Relaxed surfaces of TiTaAl6 (P4/mmm)

Miller indices refer to the conventional cell with roughly a = 3.8 Å, c = 8.6 Å. A slab's termination, or an adsorbate's site, needn't be the most stable one. Unless it was free, the lattice is the bulk crystal's, which may come from another functional.

A (112) slab (24 Al, 4 Ta and 4 Ti atoms), relaxed in RPBE:
32
Lattice="5.4788 0 0 0 10.2548 0 0 0 21.8541" pbc="T T F"
Al 0 3.707 7.209
Al 0 8.922 7.307
Al 1.416 1.142 7.433
Al 4.063 1.142 7.433
Al 1.423 6.206 7.442
Al 4.056 6.206 7.442
Ta 2.739 3.632 7.583
Ti 2.739 8.743 7.56
Ta 0 2.205 9.714
Ti 0 7.339 9.671
Al 2.739 2.16 9.818
Al 1.367 4.739 9.761
Al 4.111 4.739 9.761
Al 2.739 7.267 9.82
Al 1.371 9.884 9.75
Al 4.108 9.884 9.75
Al 0 0.777 12.036
Al 0 5.925 12.034
Ta 2.739 0.732 12.14
Al 1.368 3.308 12.104
Al 4.11 3.308 12.104
Al 1.372 8.453 12.093
Al 4.107 8.453 12.093
Ti 2.739 5.853 12.183
Ti 0 4.448 14.294
Ta 0 9.559 14.271
Al 1.324 1.795 14.421
Al 4.155 1.795 14.421
Al 1.317 6.985 14.412
Al 4.162 6.985 14.412
Al 2.739 4.269 14.547
Al 2.739 9.485 14.645

A (112) slab with H added as an adsorbate (48 Al, 1 H, 8 Ta and 8 Ti atoms), relaxed in RPBE with the first 32 atoms held:
65
Lattice="-10.9576 0 0 -5.4788 -10.2548 0 0 0 21.8541" pbc="T T F"
Al -10.958 -6.548 5.959
Al -5.479 -6.548 5.959
Al -10.958 -1.332 6.057
Al -5.479 -1.332 6.057
Al -15.021 -9.113 6.183
Al -12.373 -9.113 6.183
Al -9.542 -9.113 6.183
Al -6.894 -9.113 6.183
Al -12.38 -4.048 6.192
Al -9.535 -4.048 6.192
Al -6.902 -4.048 6.192
Al -4.056 -4.048 6.192
Ta -13.697 -6.622 6.333
Ta -8.218 -6.622 6.333
Ti -8.218 -1.511 6.31
Ti -2.739 -1.511 6.31
Ti -10.958 -2.916 8.421
Ti -5.479 -2.916 8.421
Ta -10.958 -8.05 8.464
Ta -5.479 -8.05 8.464
Al -12.325 -5.516 8.511
Al -9.59 -5.516 8.511
Al -6.846 -5.516 8.511
Al -4.111 -5.516 8.511
Al -9.587 -0.371 8.5
Al -6.85 -0.371 8.5
Al -4.108 -0.371 8.5
Al -1.371 -0.371 8.5
Al -13.697 -8.095 8.568
Al -8.218 -8.095 8.568
Al -8.218 -2.988 8.57
Al -2.739 -2.988 8.57
Al -10.954 -9.479 10.785
Al -5.481 -9.479 10.785
Al -12.323 -6.955 10.85
Al -10.964 -4.334 10.789
Al -5.483 -4.345 10.791
Al -9.591 -1.807 10.838
Al -6.854 -1.808 10.838
Al -4.111 -1.788 10.82
Al -1.381 -1.807 10.843
Ta -13.698 -9.531 10.886
Ta -8.216 -9.518 10.886
Al -4.103 -6.95 10.86
Al -9.584 -6.943 10.858
Al -6.839 -6.938 10.858
Ti -8.223 -4.4 10.931
Ti -2.749 -4.405 10.93
Ta -10.963 -0.698 13.021
Ta -5.48 -0.696 13.016
Ti -10.969 -5.813 13.054
Ti -5.431 -5.788 13.092
Al -4.171 -3.243 13.129
Al -15.111 -8.48 13.166
Al -12.284 -8.472 13.173
Al -9.633 -8.461 13.172
Al -6.801 -8.469 13.179
Al -12.298 -3.275 13.161
Al -9.655 -3.268 13.161
Al -6.809 -3.252 13.16
Al -13.701 -6.027 13.293
Al -8.212 -5.999 13.278
Al -8.221 -0.769 13.395
Al -2.74 -0.755 13.407
H -4.113 -5.047 14.205

A (112) slab with H added as an adsorbate (48 Al, 1 H, 8 Ta and 8 Ti atoms), relaxed in RPBE with the first 32 atoms held:
65
Lattice="-10.9576 0 0 -5.4788 -10.2548 0 0 0 21.8541" pbc="T T F"
Al -10.958 -6.548 5.959
Al -5.479 -6.548 5.959
Al -10.958 -1.332 6.057
Al -5.479 -1.332 6.057
Al -15.021 -9.113 6.183
Al -12.373 -9.113 6.183
Al -9.542 -9.113 6.183
Al -6.894 -9.113 6.183
Al -12.38 -4.048 6.192
Al -9.535 -4.048 6.192
Al -6.902 -4.048 6.192
Al -4.056 -4.048 6.192
Ta -13.697 -6.622 6.333
Ta -8.218 -6.622 6.333
Ti -8.218 -1.511 6.31
Ti -2.739 -1.511 6.31
Ti -10.958 -2.916 8.421
Ti -5.479 -2.916 8.421
Ta -10.958 -8.05 8.464
Ta -5.479 -8.05 8.464
Al -12.325 -5.516 8.511
Al -9.59 -5.516 8.511
Al -6.846 -5.516 8.511
Al -4.111 -5.516 8.511
Al -9.587 -0.371 8.5
Al -6.85 -0.371 8.5
Al -4.108 -0.371 8.5
Al -1.371 -0.371 8.5
Al -13.697 -8.095 8.568
Al -8.218 -8.095 8.568
Al -8.218 -2.988 8.57
Al -2.739 -2.988 8.57
Al -10.965 -9.492 10.778
Al -5.483 -9.479 10.789
Al -9.588 -6.923 10.822
Al -10.947 -4.331 10.779
Al -5.471 -4.336 10.783
Al -9.582 -1.806 10.843
Al -6.855 -1.818 10.838
Al -4.105 -1.813 10.838
Al -1.365 -1.813 10.836
Ta -13.693 -9.526 10.901
Ta -8.236 -9.529 10.924
Al -12.322 -6.951 10.854
Al -6.849 -6.946 10.864
Al -4.107 -6.946 10.855
Ti -8.21 -4.393 10.921
Ti -2.728 -4.408 10.915
Ti -10.949 -5.802 13.034
Ti -5.475 -5.806 13.049
Ta -10.947 -0.7 13.023
Al -9.647 -8.361 13.103
Al -4.149 -3.306 13.145
Ta -5.431 -0.662 13.053
Al -15.115 -8.454 13.175
Al -6.81 -8.455 13.179
Al -12.288 -8.439 13.195
Al -12.258 -3.295 13.172
Al -9.623 -3.271 13.161
Al -6.781 -3.264 13.17
Al -13.691 -5.971 13.3
Al -8.207 -5.936 13.317
Al -2.713 -0.864 13.333
Al -8.195 -0.762 13.4
H -4.156 -0.091 14.346
